Relaxed surfaces of SSn2Se (R3m)

Miller indices refer to the conventional cell with roughly a = 4.2 Å, c = 20.8 Å. A slab's termination, or an adsorbate's site, needn't be the most stable one. Unless it was free, the lattice is the bulk crystal's, which may come from another functional.

A (10-14) slab (5 S, 5 Se and 10 Sn atoms), relaxed in r2SCAN with the first 4 atoms held:
20
Lattice="4.1549 0 0 0 8.6049 0 0 0 26.4573" pbc="T T F"
S 0 4 13.114
Se 0 8.272 13.135
Sn 2.077 1.614 13.272
Sn 2.077 5.81 13.343
Se 0 4.021 7.394
Sn 2.077 5.857 7.431
Sn 2.077 1.466 7.465
S 0 8.37 7.515
S 2.077 1.79 10.172
Sn 0 3.732 10.239
Sn 0 8.157 10.191
Se 2.077 6.081 10.278
Se 2.077 1.655 16.421
Sn 0 3.67 16.385
Sn 0 7.837 16.397
S 2.077 5.981 16.605
S 0 8.168 19.015
Se 0 3.818 19.147
Sn 2.077 1.273 19.188
Sn 2.077 5.708 19.227

A (21-34) slab (8 S, 8 Se and 16 Sn atoms), relaxed in r2SCAN with the first 16 atoms held:
32
Lattice="7.5354 0 0 2.291 10.7515 0 0 0 23.6085" pbc="T T F"
Se 4.864 2.175 9.785
S 2.277 7.543 9.776
Sn 8.232 10.288 9.846
Sn 3.198 4.938 9.877
S 1.131 0.562 11.095
Se 6.01 5.945 11.104
Sn 7.087 3.307 11.164
Sn 4.344 8.708 11.196
S 2.277 4.332 12.413
Se 7.155 9.715 12.422
Sn 3.198 1.727 12.514
Sn 8.232 7.077 12.483
Se 6.01 2.734 13.74
S 3.422 8.102 13.731
Sn 7.087 0.096 13.801
Sn 4.344 5.497 13.832
Sn 6.015 2.931 7.38
Se 4.695 5.311 7.412
Sn 3.238 8.324 7.442
S 9.671 10.679 7.588
Sn 6.836 6.572 8.47
Se 5.69 9.107 8.524
Sn 1.873 1.204 8.571
S 8.245 3.643 8.618
Sn 1.142 3.964 14.992
S 2.632 1.115 15.069
Se 7.517 6.486 15.106
Sn 6.004 9.427 15.073
S 3.393 4.753 16.128
Sn 2.19 7.797 16.115
Sn 4.618 2.422 16.169
Se 8.408 10.208 16.265

A (10-17) slab (7 S, 7 Se and 14 Sn atoms), relaxed in r2SCAN with the first 12 atoms held:
28
Lattice="4.1549 0 0 -2.0775 11.0236 0 0 0 29.8032" pbc="T T F"
Sn 0 8.76 11.803
Se 2.077 6.849 12.198
Sn 0 4.535 13.066
S 2.077 2.731 13.336
Sn 0 0.477 14.135
Se 0 9.589 14.53
Sn 2.077 7.276 15.398
S 0 5.471 15.668
Sn 2.077 3.217 16.467
Se 0 1.306 16.862
Sn 0 10.017 17.73
S 2.077 8.212 18
Sn 0 3.274 7.319
Se 2.077 1.514 7.625
Sn 2.077 9.855 8.415
S 0 8.218 8.918
Sn 2.077 6.055 9.534
Se -0.001 4.085 9.979
Sn 2.077 1.73 10.568
S 2.076 10.922 10.814
Sn 0.002 5.817 18.845
Se 2.079 3.953 19.392
Sn 0 1.56 20.042
S 0.001 10.822 20.265
Sn 2.077 8.583 20.851
Se 0 6.787 21.37
Sn 2.078 4.115 22.269
S 0.001 2.482 22.473
